Relaxed point defects in GaSe (P63mc)

Each is one defect in a periodic cell, named by the atoms that it adds and removes. Nearby atoms may have rearranged, and its site needn't be the most stable one. Unless it was free, the lattice is the bulk crystal's, which may come from another functional.

Zn in place of one Ga atom (Ga71Se72Zn, charge -1), relaxed in r2SCAN+rVV10:
144
Lattice="11.264 0 0 5.632 9.7549 0 0 0 32.175" pbc="T T T"
Ga 3.725 0.018 0.048
Ga 7.529 0.014 0.046
Ga 1.881 3.222 0.049
Ga 5.622 3.247 0.047
Ga 9.371 3.218 0.049
Ga 3.772 6.512 0.047
Ga 7.473 6.511 0.049
Ga 11.254 6.495 0.047
Ga 16.889 9.747 0.157
Ga 3.715 0.031 2.483
Ga 7.535 0.03 2.481
Ga 1.882 3.2 2.484
Ga 5.623 3.247 2.478
Ga 9.368 3.197 2.484
Ga 3.79 6.512 2.482
Ga 7.456 6.513 2.484
Ga 11.256 6.497 2.471
Zn 16.886 9.743 2.549
Se 5.628 1.079 3.621
Se 3.746 4.335 3.619
Se 7.502 4.331 3.618
Se 11.257 4.32 3.607
Se 9.373 7.591 3.605
Se 13.14 7.59 3.604
Se 1.897 1.094 3.683
Se 9.35 1.094 3.685
Se 5.623 7.547 3.685
Se 0.004 0.004 6.905
Se 3.762 0.002 6.902
Se 7.508 0.002 6.901
Se 5.635 3.254 6.893
Se 9.391 3.26 6.902
Se 13.145 3.26 6.902
Se 7.517 6.505 6.903
Se 11.268 6.507 6.908
Se 15.018 6.504 6.901
Ga 3.758 2.171 8.048
Ga 7.51 2.171 8.047
Ga 5.634 5.419 8.046
Ga 15.017 8.672 8.049
Ga 11.267 2.174 8.051
Ga 9.39 5.422 8.06
Ga 13.143 5.421 8.06
Ga 7.516 8.672 8.051
Ga 11.266 8.674 8.06
Ga 3.753 2.166 10.481
Ga 7.508 2.167 10.48
Ga 11.262 2.171 10.482
Ga 5.631 5.419 10.48
Ga 9.387 5.419 10.49
Ga 13.138 5.42 10.49
Ga 7.512 8.667 10.481
Ga 11.263 8.669 10.49
Ga 15.013 8.668 10.48
Se 0 0 11.644
Se 5.632 3.252 11.648
Se 3.753 0 11.654
Se 7.51 0.001 11.654
Se 1.877 3.25 11.653
Se 9.386 3.251 11.654
Se 3.756 6.504 11.653
Se 7.508 6.504 11.654
Se 11.263 6.504 11.662
Se 3.761 2.173 14.972
Se 7.514 2.172 14.974
Se 11.271 2.174 14.976
Se 5.637 5.424 14.974
Se 9.395 5.425 14.98
Se 13.147 5.425 14.975
Se 7.517 8.677 14.975
Se 11.27 8.676 14.974
Se 15.024 8.676 14.974
Ga 0.007 0.006 16.132
Ga 3.763 0.008 16.134
Ga 7.516 0.006 16.134
Ga 1.887 3.258 16.134
Ga 5.638 3.257 16.134
Ga 9.392 3.255 16.135
Ga 3.762 6.509 16.134
Ga 7.514 6.51 16.134
Ga 11.274 6.512 16.137
Ga 0.008 0.007 18.563
Ga 3.762 0.007 18.565
Ga 7.515 0.006 18.564
Ga 1.886 3.257 18.565
Ga 5.638 3.257 18.566
Ga 9.392 3.255 18.566
Ga 3.761 6.51 18.565
Ga 7.514 6.511 18.565
Ga 11.274 6.513 18.566
Se 3.76 2.172 19.726
Se 7.515 2.171 19.725
Se 11.271 2.172 19.725
Se 5.637 5.425 19.724
Se 9.394 5.426 19.72
Se 13.148 5.424 19.725
Se 7.515 8.678 19.725
Se 11.27 8.678 19.726
Se 15.026 8.677 19.724
Se 1.875 3.248 23.004
Se 5.629 3.25 23.004
Se 9.385 3.247 23.004
Se 3.754 6.502 23.004
Se 7.505 6.502 23.005
Se 11.262 6.501 23
Se 9.383 9.754 23.004
Se 13.141 9.753 23.003
Se 16.893 9.753 23.014
Ga 1.879 1.085 24.177
Ga 5.632 1.083 24.17
Ga 9.383 1.085 24.177
Ga 3.753 4.335 24.17
Ga 7.509 4.335 24.17
Ga 11.263 4.336 24.17
Ga 5.631 7.584 24.177
Ga 9.387 7.585 24.169
Ga 13.14 7.586 24.169
Ga 1.881 1.087 26.607
Ga 5.632 1.084 26.601
Ga 9.385 1.087 26.607
Ga 3.754 4.337 26.602
Ga 7.51 4.338 26.601
Ga 11.265 4.337 26.602
Ga 5.633 7.585 26.608
Ga 9.387 7.588 26.601
Ga 13.142 7.588 26.601
Se 0 0 27.753
Se 7.507 -0.001 27.756
Se 5.632 3.251 27.754
Se 9.386 3.254 27.757
Se 13.141 3.254 27.757
Se 7.511 6.502 27.757
Se 11.264 6.503 27.754
Se 15.017 6.502 27.757
Se 9.388 9.754 27.757
Se 1.867 1.082 31.032
Se 9.386 1.079 31.03
Se 5.624 7.584 31.028
Se 5.629 1.079 31.067
Se 3.75 4.339 31.063
Se 7.499 4.334 31.069
Se 11.259 4.321 31.075
Se 9.375 7.589 31.075
Se 13.134 7.585 31.074

Zn in place of one Ga atom (Ga71Se72Zn, charge +1), relaxed in r2SCAN+rVV10:
144
Lattice="11.264 0 0 5.632 9.7549 0 0 0 32.175" pbc="T T T"
Ga 1.854 3.21 0.046
Ga 5.601 3.228 0.048
Ga 9.347 3.21 0.047
Ga 3.743 6.481 0.048
Ga 7.458 6.481 0.047
Ga 9.343 9.748 0.046
Ga 13.122 9.748 0.047
Ga 11.229 6.472 0.055
Ga 16.862 9.73 2.385
Ga 5.6 3.227 2.486
Ga 9.346 3.217 2.485
Ga 13.117 3.218 2.486
Ga 7.463 6.475 2.485
Ga 11.229 6.471 2.488
Ga 14.996 6.478 2.486
Ga 9.35 9.743 2.486
Ga 13.115 9.74 2.486
Se 1.834 1.053 3.627
Se 5.602 1.06 3.641
Se 9.365 1.05 3.628
Se 3.725 4.312 3.641
Se 7.476 4.31 3.642
Se 11.232 4.3 3.63
Se 5.598 7.576 3.627
Se 9.349 7.565 3.625
Se 13.11 7.563 3.626
Se 0.007 0.008 6.868
Se 3.759 0.009 6.858
Se 7.519 0.009 6.86
Se 1.884 3.256 6.86
Se 5.64 3.258 6.864
Se 9.395 3.257 6.862
Se 3.764 6.513 6.863
Se 7.516 6.512 6.863
Se 11.274 6.513 6.864
Ga 3.76 2.173 8.02
Ga 7.516 2.174 8.021
Ga 11.27 2.176 8.021
Ga 5.639 5.424 8.021
Ga 9.394 5.425 8.018
Ga 13.149 5.422 8.017
Ga 7.518 8.677 8.021
Ga 11.269 8.681 8.016
Ga 15.022 8.677 8.023
Ga 3.759 2.171 10.457
Ga 7.516 2.173 10.458
Ga 11.272 2.172 10.457
Ga 5.639 5.423 10.458
Ga 9.391 5.424 10.454
Ga 13.151 5.42 10.454
Ga 7.516 8.678 10.457
Ga 11.268 8.683 10.454
Ga 15.023 8.676 10.459
Se 0.007 0.005 11.611
Se 3.76 0.005 11.614
Se 7.516 0.005 11.612
Se 1.883 3.256 11.613
Se 5.637 3.256 11.611
Se 9.397 3.257 11.611
Se 3.762 6.509 11.611
Se 7.517 6.512 11.611
Se 11.273 6.511 11.601
Se 3.765 2.176 14.975
Se 7.519 2.176 14.978
Se 11.276 2.178 14.978
Se 5.642 5.43 14.978
Se 9.399 5.43 14.983
Se 13.151 5.43 14.976
Se 7.521 8.682 14.976
Se 11.274 8.681 14.974
Se 15.029 8.681 14.977
Ga 0.012 0.01 16.137
Ga 3.767 0.011 16.138
Ga 7.519 0.009 16.138
Ga 1.892 3.262 16.138
Ga 5.641 3.261 16.139
Ga 9.398 3.259 16.139
Ga 3.764 6.514 16.138
Ga 7.519 6.516 16.139
Ga 11.279 6.517 16.139
Ga 0.013 0.011 18.572
Ga 3.766 0.01 18.572
Ga 7.519 0.008 18.572
Ga 1.889 3.261 18.572
Ga 5.64 3.26 18.573
Ga 9.399 3.26 18.573
Ga 3.764 6.515 18.572
Ga 7.52 6.517 18.573
Ga 11.279 6.518 18.572
Se 3.762 2.174 19.735
Se 7.52 2.175 19.732
Se 11.276 2.176 19.734
Se 5.642 5.429 19.731
Se 9.4 5.43 19.728
Se 13.152 5.428 19.733
Se 7.52 8.682 19.736
Se 11.274 8.681 19.736
Se 15.031 8.682 19.733
Se 11.261 6.501 23.049
Se 15.012 6.501 23.05
Se 13.136 9.749 23.049
Se 5.626 3.247 23.057
Se 9.382 3.247 23.051
Se 13.135 3.25 23.052
Se 7.504 6.5 23.051
Se 9.383 9.749 23.051
Se 16.89 9.75 23.057
Ga 1.877 1.082 24.202
Ga 5.63 1.076 24.204
Ga 9.378 1.081 24.205
Ga 3.749 4.336 24.205
Ga 7.507 4.333 24.205
Ga 11.259 4.336 24.204
Ga 5.627 7.58 24.206
Ga 9.385 7.582 24.204
Ga 13.137 7.584 24.205
Ga 1.879 1.085 26.638
Ga 5.631 1.082 26.64
Ga 9.384 1.086 26.64
Ga 3.753 4.336 26.641
Ga 7.509 4.335 26.641
Ga 11.263 4.335 26.641
Ga 5.632 7.584 26.641
Ga 9.385 7.587 26.64
Ga 13.141 7.587 26.642
Se 0 -0.001 27.794
Se 3.752 -0.001 27.798
Se 7.509 0 27.8
Se 1.876 3.248 27.799
Se 5.629 3.249 27.797
Se 9.385 3.249 27.8
Se 3.754 6.502 27.8
Se 7.507 6.502 27.799
Se 11.263 6.502 27.797
Se 1.87 1.076 31.083
Se 5.603 1.057 31.086
Se 9.327 1.078 31.081
Se 3.723 4.316 31.086
Se 7.479 4.313 31.086
Se 11.233 4.305 31.092
Se 5.601 7.527 31.079
Se 9.354 7.566 31.096
Se 13.11 7.565 31.101
Zn 16.862 9.726 32.133

Zn in place of one Ga atom (Ga71Se72Zn, atomic moments summing to 0.7 μB), relaxed in r2SCAN+rVV10:
144
Lattice="11.264 0 0 5.632 9.7549 0 0 0 32.175" pbc="T T T"
Ga 5.615 3.239 0.05
Ga 3.739 -0.001 0.051
Ga 1.871 3.235 0.051
Ga 9.366 3.23 0.052
Ga 7.482 6.494 0.052
Ga 11.251 6.492 0.051
Ga 15.008 6.492 0.052
Ga 13.128 9.749 0.051
Ga 16.88 9.744 0.147
Ga 3.726 0.008 2.487
Ga 7.508 0.008 2.487
Ga 1.872 3.219 2.487
Ga 5.616 3.24 2.484
Ga 9.36 3.214 2.487
Ga 3.764 6.496 2.487
Ga 7.464 6.496 2.487
Ga 11.254 6.495 2.48
Zn 16.878 9.743 2.571
Se 1.89 1.089 3.638
Se 5.618 1.072 3.628
Se 9.342 1.087 3.643
Se 3.739 4.327 3.627
Se 7.494 4.325 3.626
Se 11.248 4.32 3.614
Se 5.615 7.545 3.644
Se 9.367 7.578 3.612
Se 13.134 7.581 3.618
Se 0.006 0.006 6.879
Se 3.761 0.006 6.875
Se 7.515 0.006 6.875
Se 1.883 3.257 6.875
Se 5.637 3.256 6.876
Se 9.394 3.258 6.876
Se 3.761 6.509 6.876
Se 7.516 6.51 6.877
Se 11.271 6.51 6.881
Ga 3.758 2.172 8.032
Ga 7.514 2.173 8.032
Ga 11.269 2.174 8.032
Ga 5.637 5.422 8.031
Ga 9.391 5.423 8.034
Ga 13.148 5.422 8.034
Ga 7.516 8.675 8.032
Ga 11.268 8.679 8.033
Ga 15.021 8.675 8.031
Ga 3.755 2.168 10.467
Ga 7.513 2.17 10.467
Ga 11.267 2.171 10.466
Ga 5.635 5.423 10.467
Ga 9.39 5.422 10.469
Ga 13.145 5.421 10.469
Ga 7.514 8.674 10.466
Ga 11.266 8.676 10.469
Ga 15.02 8.673 10.466
Se 0.004 0.003 11.626
Se 3.757 0.002 11.631
Se 7.514 0.003 11.629
Se 1.88 3.254 11.63
Se 5.635 3.254 11.625
Se 9.392 3.254 11.629
Se 3.759 6.508 11.629
Se 7.514 6.509 11.629
Se 11.269 6.508 11.629
Se 3.765 2.176 14.968
Se 7.519 2.175 14.972
Se 11.277 2.178 14.972
Se 5.641 5.429 14.972
Se 9.399 5.43 14.977
Se 13.151 5.429 14.97
Se 7.522 8.681 14.97
Se 11.274 8.68 14.968
Se 15.029 8.68 14.97
Ga 0.012 0.009 16.13
Ga 3.768 0.011 16.132
Ga 7.519 0.008 16.132
Ga 1.892 3.262 16.132
Ga 5.641 3.261 16.133
Ga 9.398 3.259 16.134
Ga 3.765 6.513 16.132
Ga 7.519 6.515 16.133
Ga 11.279 6.517 16.134
Ga 0.014 0.011 18.565
Ga 3.766 0.009 18.566
Ga 7.52 0.008 18.566
Ga 1.888 3.26 18.566
Ga 5.64 3.259 18.568
Ga 9.399 3.258 18.568
Ga 3.765 6.515 18.566
Ga 7.519 6.517 18.567
Ga 11.28 6.518 18.567
Se 3.762 2.174 19.729
Se 7.52 2.174 19.727
Se 11.276 2.175 19.729
Se 5.642 5.43 19.725
Se 9.399 5.43 19.722
Se 13.153 5.428 19.727
Se 7.519 8.683 19.73
Se 11.274 8.682 19.73
Se 15.032 8.682 19.727
Se 5.629 3.249 23.029
Se 9.384 3.247 23.023
Se 13.138 3.248 23.024
Se 3.753 6.502 23.024
Se 7.504 6.501 23.024
Se 11.262 6.502 23.026
Se 9.383 9.753 23.025
Se 13.14 9.753 23.024
Se 16.893 9.753 23.027
Ga 1.877 1.083 24.185
Ga 5.631 1.08 24.185
Ga 9.384 1.083 24.185
Ga 3.75 4.336 24.184
Ga 7.51 4.335 24.184
Ga 11.262 4.334 24.184
Ga 5.63 7.586 24.185
Ga 9.384 7.586 24.184
Ga 13.141 7.587 24.184
Ga 1.88 1.087 26.619
Ga 5.632 1.084 26.62
Ga 9.387 1.087 26.619
Ga 3.754 4.337 26.62
Ga 7.511 4.338 26.619
Ga 11.265 4.336 26.619
Ga 5.634 7.585 26.619
Ga 9.387 7.589 26.619
Ga 13.143 7.588 26.62
Se 0.001 0 27.774
Se 3.754 0.001 27.779
Se 7.51 0.001 27.778
Se 1.878 3.251 27.78
Se 5.632 3.252 27.776
Se 9.387 3.252 27.779
Se 3.756 6.504 27.779
Se 7.51 6.504 27.78
Se 11.264 6.503 27.776
Se 1.859 1.072 31.079
Se 5.62 1.075 31.064
Se 9.375 1.067 31.077
Se 3.743 4.327 31.065
Se 7.493 4.325 31.07
Se 11.25 4.323 31.078
Se 5.613 7.584 31.078
Se 9.372 7.579 31.079
Se 13.127 7.578 31.073

P in place of one Se atom (Ga72PSe71, charge +1), relaxed in r2SCAN+rVV10:
144
Lattice="11.264 0 0 5.632 9.7549 0 0 0 32.175" pbc="T T T"
Ga 5.581 3.202 0.178
Ga 9.342 3.198 0.179
Ga 13.097 3.196 0.179
Ga 14.974 6.447 0.179
Ga 7.46 6.451 0.179
Ga 11.217 6.45 0.178
Ga 9.336 9.703 0.179
Ga 13.098 9.699 0.179
Ga 16.851 9.7 0.179
Ga 5.579 3.201 2.61
Ga 9.341 3.194 2.615
Ga 13.095 3.192 2.615
Ga 7.456 6.45 2.614
Ga 11.218 6.447 2.61
Ga 14.975 6.447 2.614
Ga 9.333 9.702 2.616
Ga 13.1 9.7 2.615
Ga 16.849 9.698 2.617
Se 1.823 1.026 3.781
Se 5.585 1.03 3.76
Se 9.347 1.026 3.778
Se 3.705 4.281 3.768
Se 7.46 4.279 3.763
Se 11.219 4.279 3.765
Se 5.583 7.537 3.778
Se 9.338 7.532 3.762
Se 13.097 7.531 3.764
Se 3.776 0.004 6.905
Se 7.507 0.004 6.91
Se 1.89 3.261 6.908
Se 5.645 3.254 6.89
Se 9.4 3.267 6.91
Se 3.763 6.496 6.908
Se 7.531 6.504 6.908
Se 11.278 6.504 6.9
P 5.64 9.753 6.919
Ga 15.113 8.721 7.95
Ga 11.276 2.062 7.961
Ga 3.766 2.172 8.032
Ga 7.523 2.176 8.033
Ga 5.649 5.421 8.032
Ga 9.399 5.425 8.047
Ga 13.152 5.418 8.045
Ga 7.434 8.729 7.957
Ga 11.271 8.666 8.044
Ga 11.276 2.177 10.413
Ga 7.519 8.679 10.412
Ga 15.03 8.675 10.408
Ga 3.769 2.173 10.467
Ga 7.513 2.174 10.466
Ga 5.641 5.418 10.465
Ga 9.404 5.424 10.472
Ga 13.15 5.421 10.471
Ga 11.276 8.669 10.471
Se 0.009 0.008 11.568
Se 1.88 3.249 11.604
Se 9.408 3.246 11.6
Se 5.642 3.257 11.627
Se 3.765 6.521 11.597
Se 7.521 6.521 11.595
Se 11.279 6.508 11.63
Se 9.389 9.753 11.599
Se 13.166 9.751 11.597
Se 3.795 2.224 14.869
Se 7.554 2.22 14.872
Se 11.307 2.219 14.874
Se 5.671 5.472 14.865
Se 9.428 5.472 14.874
Se 13.19 5.47 14.864
Se 7.55 8.722 14.874
Se 11.307 8.724 14.874
Se 15.063 8.722 14.869
Ga 0.041 0.052 16.032
Ga 3.796 0.058 16.027
Ga 7.556 0.053 16.028
Ga 1.921 3.307 16.03
Ga 5.675 3.307 16.027
Ga 9.431 3.304 16.031
Ga 3.798 6.555 16.029
Ga 7.547 6.552 16.029
Ga 11.314 6.551 16.024
Ga 0.039 0.053 18.466
Ga 3.794 0.055 18.462
Ga 7.556 0.052 18.463
Ga 1.917 3.306 18.465
Ga 5.672 3.305 18.464
Ga 9.433 3.302 18.465
Ga 3.795 6.555 18.465
Ga 7.548 6.555 18.464
Ga 11.31 6.551 18.458
Se 3.793 2.22 19.62
Se 7.551 2.219 19.619
Se 11.307 2.217 19.626
Se 5.672 5.471 19.623
Se 9.429 5.471 19.618
Se 13.182 5.47 19.624
Se 7.549 8.722 19.621
Se 11.306 8.72 19.613
Se 15.061 8.72 19.625
Se 5.625 3.243 23.014
Se 9.38 3.243 23.015
Se 13.135 3.244 23.015
Se 7.501 6.497 23.014
Se 11.259 6.497 23.011
Se 15.012 6.498 23.011
Se 9.381 9.748 23.013
Se 13.135 9.747 23.011
Se 16.891 9.749 23.019
Ga 1.875 1.078 24.18
Ga 5.629 1.075 24.176
Ga 9.378 1.076 24.178
Ga 3.75 4.332 24.176
Ga 7.503 4.329 24.176
Ga 11.258 4.332 24.176
Ga 5.625 7.58 24.178
Ga 9.382 7.58 24.175
Ga 13.137 7.581 24.176
Ga 1.873 1.077 26.615
Ga 5.628 1.074 26.613
Ga 9.38 1.075 26.612
Ga 3.749 4.332 26.613
Ga 7.502 4.328 26.612
Ga 11.259 4.33 26.613
Ga 5.625 7.581 26.612
Ga 9.381 7.582 26.612
Ga 13.138 7.582 26.613
Se 1.872 3.243 27.776
Se 5.624 3.242 27.775
Se 9.379 3.242 27.774
Se 3.75 6.497 27.778
Se 7.502 6.495 27.775
Se 11.258 6.497 27.774
Se 9.381 9.747 27.778
Se 13.136 9.747 27.779
Se 16.889 9.747 27.776
Se 1.831 1.032 31.197
Se 5.586 1.032 31.205
Se 9.341 1.031 31.2
Se 3.707 4.283 31.196
Se 7.462 4.282 31.201
Se 11.221 4.282 31.201
Se 5.584 7.534 31.198
Se 9.339 7.536 31.201
Se 13.098 7.533 31.201

P in place of one Se atom (Ga72PSe71, atomic moments summing to 0.6 μB), relaxed in r2SCAN+rVV10:
144
Lattice="11.264 0 0 5.632 9.7549 0 0 0 32.175" pbc="T T T"
Ga 5.618 3.237 0.044
Ga 9.378 3.239 0.043
Ga 13.132 3.24 0.041
Ga 7.499 6.496 0.043
Ga 11.256 6.494 0.041
Ga 15.005 6.493 0.041
Ga 9.377 9.747 0.041
Ga 13.129 9.744 0.041
Ga 16.884 9.746 0.04
Ga 5.617 3.236 2.475
Ga 9.378 3.238 2.476
Ga 13.132 3.24 2.474
Ga 7.499 6.497 2.476
Ga 11.257 6.495 2.476
Ga 15.007 6.494 2.474
Ga 9.378 9.747 2.474
Ga 13.131 9.745 2.474
Ga 16.883 9.743 2.473
Se 1.865 1.072 3.634
Se 5.623 1.072 3.638
Se 9.377 1.071 3.637
Se 3.745 4.327 3.635
Se 7.497 4.325 3.629
Se 11.255 4.325 3.633
Se 5.621 7.578 3.637
Se 9.378 7.58 3.634
Se 13.134 7.58 3.637
Se 0.003 0.002 6.938
Se 3.758 0.003 6.933
Se 7.513 0.003 6.934
Se 1.881 3.254 6.932
Se 5.635 3.254 6.932
Se 9.391 3.254 6.933
Se 3.758 6.506 6.934
Se 7.512 6.506 6.935
Se 11.269 6.507 6.935
Ga 3.757 2.17 8.093
Ga 7.511 2.17 8.093
Ga 11.267 2.171 8.094
Ga 5.634 5.419 8.094
Ga 9.389 5.421 8.093
Ga 13.144 5.419 8.094
Ga 7.514 8.672 8.095
Ga 11.266 8.674 8.094
Ga 15.019 8.671 8.095
Ga 3.753 2.166 10.527
Ga 7.511 2.167 10.527
Ga 11.264 2.168 10.527
Ga 5.633 5.419 10.529
Ga 9.386 5.417 10.527
Ga 13.142 5.417 10.528
Ga 7.51 8.67 10.528
Ga 11.264 8.672 10.529
Ga 15.019 8.67 10.528
Se 0.002 0.001 11.686
Se 3.754 -0.001 11.687
Se 7.512 0 11.687
Se 5.633 3.25 11.683
Se 1.876 3.25 11.688
Se 9.39 3.251 11.688
Se 3.755 6.504 11.686
Se 7.512 6.504 11.687
Se 11.265 6.503 11.684
Se 3.761 2.175 14.995
Se 7.537 2.174 14.998
Se 11.285 2.17 15.017
Se 5.648 5.42 14.968
Se 9.403 5.413 15.004
Se 13.16 5.412 14.996
Se 7.52 8.681 14.996
Se 11.28 8.672 14.972
Se 15.044 8.681 14.998
Ga 3.778 0.003 16.142
Ga 7.522 0 16.141
Ga 5.648 3.256 16.135
Ga 3.776 6.505 16.135
Ga 7.519 6.507 16.138
Ga 11.286 6.511 16.141
Ga 0.019 0.005 16.19
Ga 1.895 3.255 16.189
Ga 9.409 3.251 16.191
Ga 3.774 0.003 18.574
Ga 7.53 0.001 18.575
Ga 11.28 0.107 18.643
Ga 9.495 3.201 18.643
Ga 13.074 3.208 18.642
Ga 5.648 3.252 18.564
Ga 3.771 6.51 18.561
Ga 7.526 6.51 18.563
Ga 11.287 6.504 18.573
Se 3.777 2.17 19.713
Se 7.52 2.17 19.71
P 11.288 2.172 19.687
Se 5.647 5.423 19.712
Se 9.399 5.431 19.705
Se 13.167 5.432 19.714
Se 7.531 8.668 19.71
Se 11.284 8.671 19.723
Se 15.033 8.666 19.716
Se 5.623 3.241 22.961
Se 9.377 3.245 22.954
Se 13.135 3.245 22.951
Se 7.503 6.497 22.956
Se 11.258 6.497 22.955
Se 15.009 6.496 22.955
Se 5.626 9.745 22.957
Se 9.379 9.746 22.956
Se 13.134 9.747 22.955
Ga 1.873 1.08 24.111
Ga 5.626 1.073 24.115
Ga 9.38 1.078 24.11
Ga 3.748 4.332 24.113
Ga 7.501 4.332 24.114
Ga 11.258 4.33 24.109
Ga 5.624 7.576 24.113
Ga 9.382 7.58 24.114
Ga 13.135 7.581 24.114
Ga 1.873 1.08 26.546
Ga 5.63 1.074 26.548
Ga 9.384 1.079 26.544
Ga 3.747 4.332 26.548
Ga 7.508 4.329 26.548
Ga 11.259 4.33 26.545
Ga 5.627 7.587 26.546
Ga 9.383 7.584 26.547
Ga 13.138 7.586 26.547
Se 5.626 3.244 27.703
Se 9.383 3.242 27.708
Se 13.134 3.244 27.708
Se 7.501 6.499 27.705
Se 11.26 6.497 27.705
Se 15.015 6.5 27.706
Se 9.379 9.751 27.708
Se 13.141 9.751 27.71
Se 16.891 9.752 27.708
Se 1.868 1.074 31.054
Se 5.623 1.075 31.052
Se 9.375 1.074 31.053
Se 3.745 4.326 31.055
Se 7.498 4.325 31.062
Se 11.255 4.326 31.056
Se 5.62 7.578 31.056
Se 9.377 7.58 31.056
Se 13.132 7.579 31.052

P in place of one Se atom (Ga72PSe71, charge -1), relaxed in r2SCAN+rVV10:
144
Lattice="11.264 0 0 5.632 9.7549 0 0 0 32.175" pbc="T T T"
Ga 5.621 3.242 0.047
Ga 9.382 3.244 0.045
Ga 13.134 3.244 0.045
Ga 7.503 6.499 0.046
Ga 11.257 6.497 0.045
Ga 15.009 6.497 0.045
Ga 9.38 9.749 0.044
Ga 13.133 9.747 0.045
Ga 16.888 9.749 0.043
Ga 5.621 3.241 2.478
Ga 9.381 3.244 2.478
Ga 13.135 3.245 2.477
Ga 7.503 6.5 2.478
Ga 11.258 6.498 2.478
Ga 15.009 6.498 2.477
Ga 9.381 9.749 2.477
Ga 13.133 9.747 2.477
Ga 16.887 9.747 2.476
Se 1.87 1.077 3.636
Se 5.626 1.076 3.64
Se 9.38 1.077 3.638
Se 3.748 4.331 3.638
Se 7.5 4.329 3.632
Se 11.258 4.329 3.637
Se 5.624 7.582 3.637
Se 9.381 7.583 3.638
Se 13.135 7.583 3.64
Se 0.002 0.002 6.927
Se 3.757 0.002 6.916
Se 7.512 0.002 6.916
Se 1.88 3.253 6.918
Se 5.635 3.253 6.913
Se 9.389 3.253 6.919
Se 3.757 6.506 6.916
Se 7.512 6.506 6.918
Se 11.267 6.506 6.916
Ga 3.758 2.169 8.083
Ga 7.509 2.168 8.084
Ga 11.266 2.172 8.089
Ga 5.633 5.418 8.083
Ga 9.388 5.421 8.083
Ga 13.143 5.42 8.083
Ga 7.515 8.67 8.087
Ga 11.265 8.672 8.083
Ga 15.015 8.67 8.087
Ga 3.752 2.167 10.517
Ga 7.511 2.168 10.517
Ga 11.263 2.168 10.521
Ga 5.632 5.419 10.517
Ga 9.385 5.417 10.516
Ga 13.143 5.417 10.516
Ga 7.51 8.669 10.519
Ga 11.263 8.672 10.515
Ga 15.018 8.67 10.519
Se 0.001 0 11.671
Se 3.755 0 11.671
Se 7.51 0 11.67
Se 1.877 3.252 11.673
Se 5.632 3.252 11.667
Se 9.388 3.252 11.673
Se 3.755 6.503 11.671
Se 7.511 6.503 11.672
Se 11.264 6.503 11.666
Se 3.756 2.176 14.977
Se 7.53 2.173 14.981
Se 11.277 2.173 14.978
Se 5.643 5.427 14.965
Se 9.4 5.414 14.985
Se 13.153 5.415 14.976
Se 7.513 8.687 14.98
Se 11.271 8.669 14.972
Se 15.033 8.684 14.979
Ga 3.765 0.009 16.136
Ga 7.516 0.004 16.136
Ga 5.643 3.253 16.125
Ga 3.763 6.513 16.126
Ga 7.523 6.516 16.129
Ga 11.28 6.501 16.138
Ga 0.01 0.017 16.196
Ga 9.409 3.249 16.196
Ga 1.882 3.253 16.193
Ga 3.762 0.009 18.57
Ga 7.522 0.006 18.57
Ga 11.27 0.172 18.637
Ga 9.533 3.178 18.636
Ga 13.025 3.182 18.633
Ga 5.643 3.25 18.555
Ga 7.528 6.525 18.556
Ga 11.281 6.497 18.57
Ga 15.025 6.52 18.554
Se 3.768 2.174 19.708
Se 7.517 2.173 19.705
Se 5.645 5.428 19.698
Se 9.391 5.428 19.698
Se 13.162 5.426 19.706
Se 7.516 8.682 19.705
Se 11.274 8.671 19.714
Se 15.029 8.677 19.709
P 11.282 2.182 19.796
Se 5.627 3.246 22.987
Se 1.882 3.256 22.975
Se 9.373 3.254 22.978
Se 7.504 6.5 22.984
Se 11.26 6.501 22.977
Se 15.012 6.501 22.982
Se 5.626 9.739 22.985
Se 9.383 9.749 22.981
Se 13.135 9.748 22.98
Ga 1.872 1.087 24.122
Ga 5.629 1.078 24.135
Ga 9.383 1.085 24.123
Ga 3.753 4.338 24.139
Ga 7.503 4.334 24.139
Ga 11.261 4.332 24.122
Ga 5.626 7.577 24.141
Ga 9.385 7.583 24.133
Ga 13.136 7.583 24.135
Ga 1.876 1.087 26.557
Ga 5.632 1.085 26.568
Ga 9.388 1.087 26.557
Ga 3.755 4.335 26.572
Ga 7.51 4.333 26.571
Ga 11.264 4.332 26.559
Ga 5.632 7.584 26.572
Ga 9.386 7.587 26.567
Ga 13.143 7.587 26.568
Se 3.749 0.002 27.733
Se 7.513 0.003 27.733
Se 11.263 0.002 27.732
Se 5.631 3.249 27.742
Se 9.389 3.247 27.736
Se 13.137 3.247 27.736
Se 3.754 6.502 27.742
Se 7.509 6.501 27.74
Se 11.264 6.498 27.731
Se 1.871 1.078 31.059
Se 5.626 1.078 31.059
Se 9.379 1.078 31.06
Se 3.748 4.329 31.06
Se 7.501 4.329 31.066
Se 11.259 4.33 31.059
Se 5.624 7.581 31.061
Se 9.381 7.583 31.059
Se 13.134 7.582 31.058
